Relaxed surfaces of SrAu11In (C2/m)

Miller indices refer to the conventional cell with roughly a = 5.7 Å, b = 13.1 Å, c = 7.6 Å, beta = 110.1°. A slab's termination, or an adsorbate's site, needn't be the most stable one. Unless it was free, the lattice is the bulk crystal's, which may come from another functional.

A (11-1) slab (22 Au, 2 In and 2 Sr atoms), relaxed in RPBE with the first 12 atoms held:
26
Lattice="7.1714 0 0 -1.22 7.775 0 0 0 23.8845" pbc="T T F"
Au -1.054 7.471 9.916
Au 1.315 1.894 11.248
Sr 4.901 1.894 11.248
Au -0.115 4.53 11.193
In 4.291 5.782 11.248
Au 1.524 7.034 11.303
Au 2.464 4.092 12.581
Au 5.813 7.706 13.037
Au 5.078 4.502 13.638
Au 2.453 1.18 13.74
Au 0.18 2.841 13.689
Au 3.155 6.729 13.689
Au 5.1 1.809 8.161
Au 3.029 3.711 8.477
Au 0.445 2.753 8.679
Au 3.608 6.81 8.664
Au 2.561 0.833 8.787
Au 5.56 4.677 8.762
Au 1.054 5.664 8.76
Au 0.598 5.706 14.578
Au 5.016 1.402 15.103
Au 5.227 6.524 15.769
Sr 2.798 3.765 15.914
Au 6.155 3.837 16.169
Au 0.46 1.384 16.28
In 1.617 7.667 16.39

A (11-1) slab (22 Au, 2 In and 2 Sr atoms), relaxed in RPBE with the first 13 atoms held:
26
Lattice="7.1714 0 0 -1.22 7.775 0 0 0 23.8845" pbc="T T F"
In 1.617 7.667 6.244
Au 0.46 1.384 6.355
Au 6.155 3.837 6.465
Sr 2.798 3.765 6.72
Au 5.227 6.524 6.866
Au 5.016 1.402 7.532
Au 0.598 5.706 8.057
Au 2.453 1.18 8.895
Au 0.18 2.841 8.946
Au 3.155 6.729 8.946
Au 5.078 4.502 8.997
Au 5.813 7.706 9.597
Au 2.464 4.092 10.053
Sr 4.789 1.916 11.25
Au 1.52 6.955 11.236
Au -0.152 4.453 11.283
Au 1.214 1.697 11.411
In 4.465 5.951 11.445
Au 5.891 7.696 13.514
Au 0.875 5.66 13.748
Au 2.538 0.826 13.816
Au 5.473 4.658 13.804
Au 0.391 2.784 13.903
Au 3.395 6.675 14.032
Au 2.951 3.714 14.107
Au 5.045 1.786 14.365

A (11-1) slab with CO2H added as an adsorbate (22 Au, 1 C, 1 H, 2 In, 2 O and 2 Sr atoms), relaxed in RPBE with the first 13 atoms held:
30
Lattice="7.1714 0 0 -1.22 7.775 0 0 0 23.8845" pbc="T T F"
Au 5.1 1.809 6.911
Au 3.029 3.711 7.227
Au 0.445 2.753 7.429
Au 3.608 6.81 7.414
Au 2.561 0.833 7.537
Au 5.56 4.677 7.512
Au 1.054 5.664 7.51
Au -1.054 7.471 8.666
Au -0.115 4.53 9.943
Au 1.315 1.894 9.998
Sr 4.901 1.894 9.998
In 4.291 5.782 9.998
Au 1.524 7.034 10.053
Au 2.426 4.169 11.337
Au 5.808 7.689 11.601
Au 2.632 1.408 12.438
Au 3.058 6.824 12.383
Au 0.171 2.894 12.482
Au 4.986 4.443 12.535
Au 0.433 5.767 13.212
Au 5.139 1.54 13.672
Au 0.602 0.57 14.322
Au 4.548 6.356 14.793
Sr 2.562 3.665 14.881
Au 6.117 3.932 15.022
In 1.974 7.529 15.067
C -0.097 3.722 16.849
O 1.15 3.713 16.976
O 6.318 3.579 17.967
H -0.23 3.482 18.723

A (11-1) slab with CO2H added as an adsorbate (22 Au, 1 C, 1 H, 2 In, 2 O and 2 Sr atoms), relaxed in RPBE with the first 13 atoms held:
30
Lattice="7.1714 0 0 -1.22 7.775 0 0 0 23.8845" pbc="T T F"
Au 5.1 1.809 6.911
Au 3.029 3.711 7.227
Au 0.445 2.753 7.429
Au 3.608 6.81 7.414
Au 2.561 0.833 7.537
Au 5.56 4.677 7.512
Au 1.054 5.664 7.51
Au -1.054 7.471 8.666
Au -0.115 4.53 9.943
Au 1.315 1.894 9.998
Sr 4.901 1.894 9.998
In 4.291 5.782 9.998
Au 1.524 7.034 10.053
Au 2.476 4.108 11.314
Au 5.921 7.679 11.623
Au 5.107 4.42 12.338
Au 2.616 1.307 12.441
Au 0.216 2.866 12.503
Au 3.04 6.714 12.455
Au 0.58 5.639 13.375
Au 5.153 1.423 13.665
Au 5.249 6.636 14.252
Sr 2.879 3.788 14.771
Au 0.607 1.34 14.927
Au 6.217 3.838 15.021
In 1.759 7.665 15.063
C 5.246 3.882 16.877
O 4.008 3.898 16.993
H -0.278 3.846 17.818
O 5.946 3.882 18.042

A (11-1) slab with CO2H added as an adsorbate (22 Au, 1 C, 1 H, 2 In, 2 O and 2 Sr atoms), relaxed in RPBE with the first 13 atoms held:
30
Lattice="7.1714 0 0 -1.22 7.775 0 0 0 23.8845" pbc="T T F"
Au 5.1 1.809 6.911
Au 3.029 3.711 7.227
Au 0.445 2.753 7.429
Au 3.608 6.81 7.414
Au 2.561 0.833 7.537
Au 5.56 4.677 7.512
Au 1.054 5.664 7.51
Au -1.054 7.471 8.666
Au -0.115 4.53 9.943
Au 1.315 1.894 9.998
Sr 4.901 1.894 9.998
In 4.291 5.782 9.998
Au 1.524 7.034 10.053
Au 2.447 4.139 11.382
Au 5.77 7.725 11.645
Au 5.109 4.506 12.308
Au 2.686 1.394 12.403
Au 0.124 2.75 12.411
Au 3.107 6.78 12.555
Au 0.638 5.586 13.262
Au 5.006 1.405 13.962
Au 5.399 6.594 14.358
Sr 2.826 3.81 14.898
Au 6.171 3.854 14.864
In 1.429 7.68 14.978
Au 0.41 1.432 15.075
O 2.605 5.111 16.888
O 2.116 7.317 17.116
C 2.483 6.178 17.552
H 2.717 6.14 18.638

A (11-1) slab with CO2H added as an adsorbate (22 Au, 1 C, 1 H, 2 In, 2 O and 2 Sr atoms), relaxed in RPBE with the first 13 atoms held:
30
Lattice="7.1714 0 0 -1.22 7.775 0 0 0 23.8845" pbc="T T F"
Au 5.1 1.809 6.911
Au 3.029 3.711 7.227
Au 0.445 2.753 7.429
Au 3.608 6.81 7.414
Au 2.561 0.833 7.537
Au 5.56 4.677 7.512
Au 1.054 5.664 7.51
Au -1.054 7.471 8.666
Au -0.115 4.53 9.943
Au 1.315 1.894 9.998
Sr 4.901 1.894 9.998
In 4.291 5.782 9.998
Au 1.524 7.034 10.053
Au 2.449 4.141 11.363
Au 5.776 7.728 11.63
Au 5.076 4.486 12.324
Au 2.713 1.447 12.402
Au 0.122 2.728 12.43
Au 3.12 6.82 12.547
Au 0.601 5.63 13.048
Au 4.992 1.442 13.99
Au 5.448 6.621 14.339
Au 6.211 3.906 14.85
In 1.345 7.698 14.908
Sr 2.789 3.866 15.022
Au 0.341 1.451 15.193
O 2.341 6.09 16.284
C 2.275 5.486 17.434
O 2.569 4.276 17.563
H 1.949 6.081 18.311

A (11-1) slab (22 Au, 2 In and 2 Sr atoms), relaxed in RPBE with the first 13 atoms held:
26
Lattice="7.1714 0 0 -1.22 7.775 0 0 0 23.8845" pbc="T T F"
Au 5.1 1.809 6.911
Au 3.029 3.711 7.227
Au 0.445 2.753 7.429
Au 3.608 6.81 7.414
Au 2.561 0.833 7.537
Au 5.56 4.677 7.512
Au 1.054 5.664 7.51
Au -1.054 7.471 8.666
Au -0.115 4.53 9.943
Au 1.315 1.894 9.998
Sr 4.901 1.894 9.998
In 4.291 5.782 9.998
Au 1.524 7.034 10.053
Au 2.434 4.139 11.354
Au 5.822 7.691 11.709
Au 5.137 4.476 12.278
Au 2.635 1.322 12.452
Au 0.162 2.741 12.458
Au 3.069 6.765 12.498
Au 0.561 5.656 13.313
Au 5.081 1.356 13.943
Au 5.222 6.517 14.449
Sr 2.837 3.792 14.657
Au 6.13 3.836 14.891
Au 0.508 1.42 15.102
In 1.596 7.659 15.085
